Relaxed structures from a DFT study of these cases:
- the reaction In* + Htfac(g) → In(tfac)* + H* (on O) (tfac = trifluoroacetylacetonate) at a top In atom (originally bonded to 5 O) on bare bixbyite In2O3(111)
- a top In atom (originally bonded to 5 O) carrying 1 tfac (the surface has 1 H on its O atoms; tfac = trifluoroacetylacetonate) on bare bixbyite In2O3(111)

They can include metastable forms and reference structures, such as a clean host or a free molecule. Learned potentials proposed many of the starting structures, and made any amorphous part.

A slab (C5F3H5In48O74), relaxed in r2SCAN+rVV10 with the first 40 atoms held:
135
Lattice="14.3236 0 0 -7.1618 12.4046 0 0 0 27.5" pbc="T T F"
O -0.072 6.263 6
O 1.769 9.211 6
O -1.705 9.331 6
O 3.417 6.011 6.369
O -3.668 6.436 6.37
O 0.243 12.359 6.369
O 10.505 0.03 6.508
O 8.788 2.981 6.468
O 1.933 3.287 6.508
O 5.347 3.3 6.468
O 7.343 6.12 6.468
O 9.039 9.083 6.508
In -0.003 8.268 6.784
In 6.966 1.944 6.857
In 9.152 5.06 6.857
In 5.36 5.396 6.857
In -1.804 5.543 6.966
In 3.259 8.071 6.965
In -1.463 11.191 6.966
In 10.611 2.016 7.104
In 3.6 2.203 7.105
In 1.517 5.307 7.093
In 7.267 8.181 7.105
In -3.327 8.433 7.094
In 1.802 11.065 7.093
In 0.326 2.225 7.333
In -5.4 11.005 7.333
In 5.066 11.575 7.333
O 1.904 0.682 7.372
O 12.775 1.308 7.37
O 6.798 10.41 7.373
O 5.116 0.781 7.595
O 11.085 4.04 7.595
O 5.277 7.579 7.595
O -0.346 4.232 7.854
O 3.665 9.989 7.854
O -3.326 10.585 7.854
O 1.596 7.308 8.069
O -1.633 7.364 8.07
O 0.03 10.133 8.069
O 8.802 5.138 8.948
O 7.209 2.2 8.96
O 5.439 5.042 8.967
O 10.505 1.811 9.23
O 3.481 2.382 9.241
O 7.489 8.216 9.228
O 1.936 4.86 9.382
O -3.908 8.295 9.354
O 1.971 11.647 9.365
O 0.303 1.985 9.469
O -5.595 11.163 9.478
O 5.277 11.681 9.464
In 10.519 3.985 9.749
In 5.347 1.294 9.756
In 12.572 1.363 9.819
In 5.588 7.119 9.764
In 6.85 10.223 9.818
In 2.038 0.856 9.865
In -0.01 4.139 9.971
In 7.149 4.134 9.976
In -3.583 10.327 9.957
In 3.574 10.339 9.97
In 1.741 6.903 10.133
In -2.041 7.436 10.122
In 0.307 10.452 10.114
In 8.708 1.144 10.191
In 3.788 4.269 10.231
In 8.976 6.977 10.155
O -0.313 6.278 10.49
O 1.876 8.999 10.479
O -1.571 9.535 10.48
O -1.948 3.397 10.562
O 5.182 9.033 10.577
O -3.258 12.369 10.587
O 6.818 0.061 10.709
O 10.839 5.885 10.693
O 3.802 6.431 10.756
O 7.127 6.085 10.945
O 5.52 3.096 11.03
O 8.855 3.217 10.99
O 1.711 1.028 11.944
O 12.719 0.963 11.868
O 7.134 10.567 11.866
O 0.311 4.032 12.071
O -3.847 10.051 12.076
O 3.481 10.706 12.08
O 9.205 7.496 12.332
O 9.02 0.697 12.353
O 3.288 4.142 12.398
O 1.55 6.961 12.542
In -0.324 6.018 12.646
O -1.911 7.574 12.566
In 2.089 9.104 12.616
In -1.757 9.649 12.614
O 0.352 10.267 12.587
In 7.037 0.085 12.835
In -1.548 2.958 12.845
In 10.715 6.061 12.822
In 5.352 9.626 12.842
In -3.874 12.16 12.765
In 3.68 6.255 12.91
In 11.053 0.198 12.978
In 7.396 6.371 13.037
In 8.605 9.483 12.973
In 1.731 2.873 13.145
In 8.949 2.873 13.089
In -0.002 0.024 13.151
In 5.221 3.301 13.15
O -1.972 4.96 13.406
O 5.597 5.38 13.351
O 3.82 8.279 13.43
O -1.912 11.59 13.42
O 6.958 2.144 13.517
O 8.969 4.971 13.475
O 10.884 2.245 13.584
O 6.92 8.342 13.594
O 3.698 1.715 13.709
O -5.464 11.347 13.931
O 5.392 11.47 13.939
O 0.018 1.987 13.967
H 3.843 1.639 14.662
O 1.423 4.559 14.755
F -0.192 6.6 15.11
O 4.312 3.715 15.263
C 1.976 5.553 15.272
F 1.472 7.915 15.545
C 3.318 5.841 15.555
C 4.393 4.897 15.665
C 1.006 6.669 15.748
H 3.508 6.825 15.963
H 6.477 4.739 16.09
H 5.843 6.416 16.142
C 5.633 5.369 16.365
F 0.753 6.539 17.051
H 5.474 5.284 17.445

A slab (C5F3H5In48O74), relaxed in r2SCAN+rVV10 with the first 40 atoms held:
135
Lattice="14.3236 0 0 -7.1618 12.4046 0 0 0 27.5" pbc="T T F"
O -0.072 6.263 6
O 1.769 9.211 6
O -1.705 9.331 6
O 3.417 6.011 6.369
O -3.668 6.436 6.37
O 0.243 12.359 6.369
O 10.505 0.03 6.508
O 8.788 2.981 6.468
O 1.933 3.287 6.508
O 5.347 3.3 6.468
O 7.343 6.12 6.468
O 9.039 9.083 6.508
In -0.003 8.268 6.784
In 6.966 1.944 6.857
In 9.152 5.06 6.857
In 5.36 5.396 6.857
In -1.804 5.543 6.966
In 3.259 8.071 6.965
In -1.463 11.191 6.966
In 10.611 2.016 7.104
In 3.6 2.203 7.105
In 1.517 5.307 7.093
In 7.267 8.181 7.105
In -3.327 8.433 7.094
In 1.802 11.065 7.093
In 0.326 2.225 7.333
In -5.4 11.005 7.333
In 5.066 11.575 7.333
O 1.904 0.682 7.372
O 12.775 1.308 7.37
O 6.798 10.41 7.373
O 5.116 0.781 7.595
O 11.085 4.04 7.595
O 5.277 7.579 7.595
O -0.346 4.232 7.854
O 3.665 9.989 7.854
O -3.326 10.585 7.854
O 1.596 7.308 8.069
O -1.633 7.364 8.07
O 0.03 10.133 8.069
O 8.802 5.138 8.948
O 7.209 2.201 8.96
O 5.439 5.042 8.967
O 10.505 1.811 9.23
O 3.481 2.382 9.241
O 7.489 8.216 9.228
O 1.936 4.86 9.381
O -3.908 8.294 9.355
O 1.971 11.647 9.366
O 0.303 1.985 9.469
O -5.595 11.163 9.478
O 5.278 11.681 9.464
In 10.519 3.985 9.749
In 5.347 1.294 9.756
In 12.572 1.363 9.819
In 5.588 7.119 9.764
In 6.85 10.223 9.818
In 2.038 0.856 9.864
In -0.01 4.139 9.97
In 7.149 4.134 9.976
In -3.583 10.327 9.956
In 3.575 10.339 9.97
In 1.741 6.903 10.133
In -2.04 7.436 10.122
In 0.307 10.453 10.114
In 8.708 1.144 10.191
In 3.788 4.269 10.231
In 8.976 6.977 10.156
O -0.312 6.277 10.49
O 1.876 8.999 10.478
O -1.571 9.536 10.48
O -1.948 3.397 10.563
O 5.182 9.033 10.578
O -3.258 12.369 10.587
O 6.818 0.061 10.709
O 10.838 5.885 10.694
O 3.802 6.431 10.755
O 7.127 6.084 10.946
O 5.52 3.096 11.03
O 8.855 3.217 10.991
O 1.71 1.028 11.943
O 12.719 0.963 11.868
O 7.134 10.568 11.865
O 0.312 4.031 12.07
O -3.847 10.051 12.075
O 3.481 10.706 12.08
O 9.205 7.495 12.333
O 9.019 0.697 12.354
O 3.288 4.142 12.398
O 1.551 6.962 12.541
In -0.322 6.018 12.648
O -1.911 7.574 12.565
In 2.089 9.104 12.616
In -1.756 9.648 12.614
O 0.352 10.267 12.587
In 7.037 0.085 12.835
In -1.547 2.959 12.844
In 10.716 6.062 12.822
In 5.352 9.627 12.842
In -3.874 12.159 12.763
In 3.681 6.256 12.909
In 11.053 0.199 12.978
In 7.396 6.371 13.038
In 8.605 9.483 12.974
In 1.731 2.873 13.144
In 8.949 2.873 13.089
In -0.002 0.025 13.15
In 5.22 3.301 13.151
O -1.971 4.96 13.406
O 5.597 5.38 13.355
O 3.82 8.279 13.43
O -1.912 11.589 13.42
O 6.957 2.145 13.517
O 8.969 4.971 13.475
O 10.884 2.245 13.584
O 6.92 8.343 13.594
O 3.698 1.714 13.707
O -5.463 11.347 13.931
O 5.392 11.471 13.939
O 0.02 1.988 13.967
H 3.841 1.637 14.66
O 1.417 4.57 14.748
F -0.192 6.617 15.106
O 4.299 3.713 15.262
C 1.971 5.559 15.275
C 3.312 5.84 15.566
F 1.477 7.921 15.554
C 4.383 4.892 15.672
C 1.003 6.677 15.75
H 3.505 6.82 15.981
H 6.466 4.723 16.099
H 5.838 6.402 16.161
C 5.624 5.355 16.377
F 0.742 6.544 17.052
H 5.463 5.263 17.456

A slab (C5F3H5In48O74), relaxed in r2SCAN+rVV10 with the first 40 atoms held:
135
Lattice="14.3236 0 0 -7.1618 12.4046 0 0 0 27.5" pbc="T T F"
O -0.072 6.263 6
O 1.769 9.211 6
O -1.705 9.331 6
O 3.417 6.011 6.369
O -3.668 6.436 6.37
O 0.243 12.359 6.369
O 10.505 0.03 6.508
O 8.788 2.981 6.468
O 1.933 3.287 6.508
O 5.347 3.3 6.468
O 7.343 6.12 6.468
O 9.039 9.083 6.508
In -0.003 8.268 6.784
In 6.966 1.944 6.857
In 9.152 5.06 6.857
In 5.36 5.396 6.857
In -1.804 5.543 6.966
In 3.259 8.071 6.965
In -1.463 11.191 6.966
In 10.611 2.016 7.104
In 3.6 2.203 7.105
In 1.517 5.307 7.093
In 7.267 8.181 7.105
In -3.327 8.433 7.094
In 1.802 11.065 7.093
In 0.326 2.225 7.333
In -5.4 11.005 7.333
In 5.066 11.575 7.333
O 1.904 0.682 7.372
O 12.775 1.308 7.37
O 6.798 10.41 7.373
O 5.116 0.781 7.595
O 11.085 4.04 7.595
O 5.277 7.579 7.595
O -0.346 4.232 7.854
O 3.665 9.989 7.854
O -3.326 10.585 7.854
O 1.596 7.308 8.069
O -1.633 7.364 8.07
O 0.03 10.133 8.069
O 8.802 5.138 8.948
O 7.209 2.201 8.961
O 5.439 5.042 8.967
O 10.505 1.811 9.23
O 3.481 2.382 9.241
O 7.489 8.216 9.228
O 1.936 4.86 9.381
O -3.908 8.295 9.354
O 1.971 11.647 9.366
O 0.303 1.985 9.468
O -5.595 11.163 9.478
O 5.277 11.681 9.464
In 10.519 3.985 9.749
In 5.347 1.294 9.755
In 12.572 1.363 9.819
In 5.588 7.119 9.764
In 6.85 10.223 9.818
In 2.038 0.856 9.864
In -0.01 4.139 9.971
In 7.149 4.134 9.976
In -3.583 10.327 9.957
In 3.574 10.339 9.971
In 1.741 6.903 10.133
In -2.04 7.436 10.122
In 0.307 10.452 10.115
In 8.708 1.144 10.191
In 3.788 4.269 10.23
In 8.976 6.977 10.156
O -0.313 6.277 10.49
O 1.876 8.999 10.478
O -1.571 9.535 10.479
O -1.949 3.397 10.562
O 5.182 9.033 10.578
O -3.258 12.369 10.587
O 6.818 0.061 10.709
O 10.838 5.885 10.694
O 3.802 6.431 10.755
O 7.126 6.085 10.945
O 5.519 3.097 11.029
O 8.855 3.217 10.991
O 1.71 1.028 11.943
O 12.719 0.963 11.868
O 7.134 10.568 11.866
O 0.31 4.031 12.069
O -3.847 10.051 12.075
O 3.481 10.706 12.081
O 9.205 7.495 12.333
O 9.019 0.697 12.354
O 3.288 4.142 12.398
O 1.55 6.961 12.541
In -0.323 6.017 12.648
O -1.911 7.574 12.565
In 2.088 9.103 12.616
In -1.757 9.648 12.614
O 0.352 10.267 12.585
In 7.036 0.085 12.835
In -1.548 2.959 12.844
In 10.716 6.061 12.823
In 5.352 9.626 12.842
In -3.874 12.159 12.764
In 3.681 6.256 12.908
In 11.053 0.198 12.978
In 7.396 6.371 13.037
In 8.605 9.483 12.974
In 1.731 2.873 13.144
In 8.949 2.873 13.089
In 5.22 3.302 13.15
In -0.002 0.025 13.151
O -1.972 4.96 13.408
O 5.596 5.38 13.354
O 3.82 8.278 13.431
O -1.912 11.589 13.421
O 6.957 2.145 13.517
O 8.969 4.971 13.475
O 10.884 2.245 13.584
O 6.92 8.342 13.594
O 3.699 1.714 13.706
O -5.463 11.347 13.931
O 5.392 11.471 13.939
O 0.019 1.988 13.967
H 3.846 1.636 14.658
O 1.414 4.572 14.743
F -0.201 6.605 15.119
O 4.296 3.714 15.262
C 1.967 5.559 15.274
F 1.465 7.922 15.539
C 3.307 5.839 15.57
C 4.379 4.893 15.673
C 0.999 6.677 15.75
H 3.499 6.819 15.987
H 6.46 4.717 16.106
H 5.843 6.4 16.141
C 5.622 5.358 16.373
F 0.753 6.554 17.056
H 5.459 5.284 17.453

A slab (C5F3H5In48O74), relaxed in r2SCAN+rVV10 with the first 40 atoms held:
135
Lattice="14.3236 0 0 -7.1618 12.4046 0 0 0 27.5" pbc="T T F"
O -0.072 6.263 6
O 1.769 9.211 6
O -1.705 9.331 6
O 3.417 6.011 6.369
O -3.668 6.436 6.37
O 0.243 12.359 6.369
O 10.505 0.03 6.508
O 8.788 2.981 6.468
O 1.933 3.287 6.508
O 5.347 3.3 6.468
O 7.343 6.12 6.468
O 9.039 9.083 6.508
In -0.003 8.268 6.784
In 6.966 1.944 6.857
In 9.152 5.06 6.857
In 5.36 5.396 6.857
In -1.804 5.543 6.966
In 3.259 8.071 6.965
In -1.463 11.191 6.966
In 10.611 2.016 7.104
In 3.6 2.203 7.105
In 1.517 5.307 7.093
In 7.267 8.181 7.105
In -3.327 8.433 7.094
In 1.802 11.065 7.093
In 0.326 2.225 7.333
In -5.4 11.005 7.333
In 5.066 11.575 7.333
O 1.904 0.682 7.372
O 12.775 1.308 7.37
O 6.798 10.41 7.373
O 5.116 0.781 7.595
O 11.085 4.04 7.595
O 5.277 7.579 7.595
O -0.346 4.232 7.854
O 3.665 9.989 7.854
O -3.326 10.585 7.854
O 1.596 7.308 8.069
O -1.633 7.364 8.07
O 0.03 10.133 8.069
O 7.227 2.195 8.955
O 5.454 5.043 8.96
O 8.807 5.144 8.954
O 10.52 1.814 9.234
O 3.489 2.373 9.233
O 7.482 8.208 9.234
O 1.928 4.861 9.364
O -3.916 8.29 9.36
O 1.978 11.652 9.363
O 0.309 1.99 9.473
O -5.595 11.155 9.478
O 5.281 11.683 9.469
In 2.045 0.846 9.843
In 5.36 1.294 9.758
In 12.582 1.363 9.827
In 10.528 3.989 9.752
In 5.576 7.116 9.776
In 6.848 10.217 9.828
In -0.009 4.149 9.971
In 7.162 4.129 9.977
In -3.582 10.323 9.958
In 3.577 10.341 9.972
In 1.731 6.909 10.129
In -2.052 7.434 10.118
In 0.309 10.454 10.112
In 8.72 1.145 10.19
In 3.803 4.267 10.182
In 8.964 6.976 10.176
O -0.338 6.271 10.483
O 1.881 9.015 10.464
O -1.571 9.53 10.483
O -1.94 3.4 10.576
O 5.177 9.031 10.583
O -3.252 12.367 10.584
O 6.828 0.059 10.71
O 10.833 5.885 10.714
O 3.788 6.418 10.752
O 5.561 3.088 11.021
O 8.873 3.216 10.991
O 7.111 6.075 10.966
O 1.703 0.997 11.922
O 12.739 0.975 11.885
O 7.124 10.561 11.876
O 0.316 4.066 12.09
O -3.849 10.049 12.078
O 3.493 10.697 12.094
O 3.309 4.053 12.27
O 9.185 7.49 12.347
O 9.036 0.696 12.354
O 1.51 6.997 12.452
O -1.922 7.586 12.597
In 2.091 9.103 12.608
In -1.754 9.657 12.616
O 0.354 10.273 12.589
In -0.336 6.054 12.651
In 7.045 0.088 12.833
In -1.538 2.977 12.85
In 10.7 6.065 12.841
In -3.869 12.155 12.762
In 3.569 6.175 12.914
In 5.333 9.598 12.862
In 11.063 0.2 12.981
In 1.759 2.85 13.045
In 8.598 9.48 12.977
In 8.953 2.873 13.089
In 7.341 6.361 13.062
In 0.002 0.023 13.155
In 5.231 3.315 13.15
O -1.964 4.98 13.434
O 5.516 5.39 13.413
O 3.791 8.219 13.425
O -1.91 11.598 13.42
O 6.967 2.141 13.511
O 8.944 4.972 13.48
O 10.897 2.255 13.584
O 6.912 8.343 13.604
O 3.694 1.73 13.704
O -5.461 11.35 13.933
O 5.397 11.47 13.946
O 0.07 2.026 13.965
O 2.276 5.078 14.49
H 3.838 1.653 14.657
O 4.541 3.593 15.366
F 0.078 6.113 15.508
F 1.545 7.7 15.63
C 2.358 5.471 15.708
C 1.25 6.462 16.092
C 4.472 4.354 16.351
C 3.34 5.193 16.623
H 6.305 3.588 17.137
H 6.161 5.357 17.14
C 5.624 4.418 17.31
F 1.034 6.563 17.403
H 3.293 5.683 17.586
H 5.285 4.429 18.346
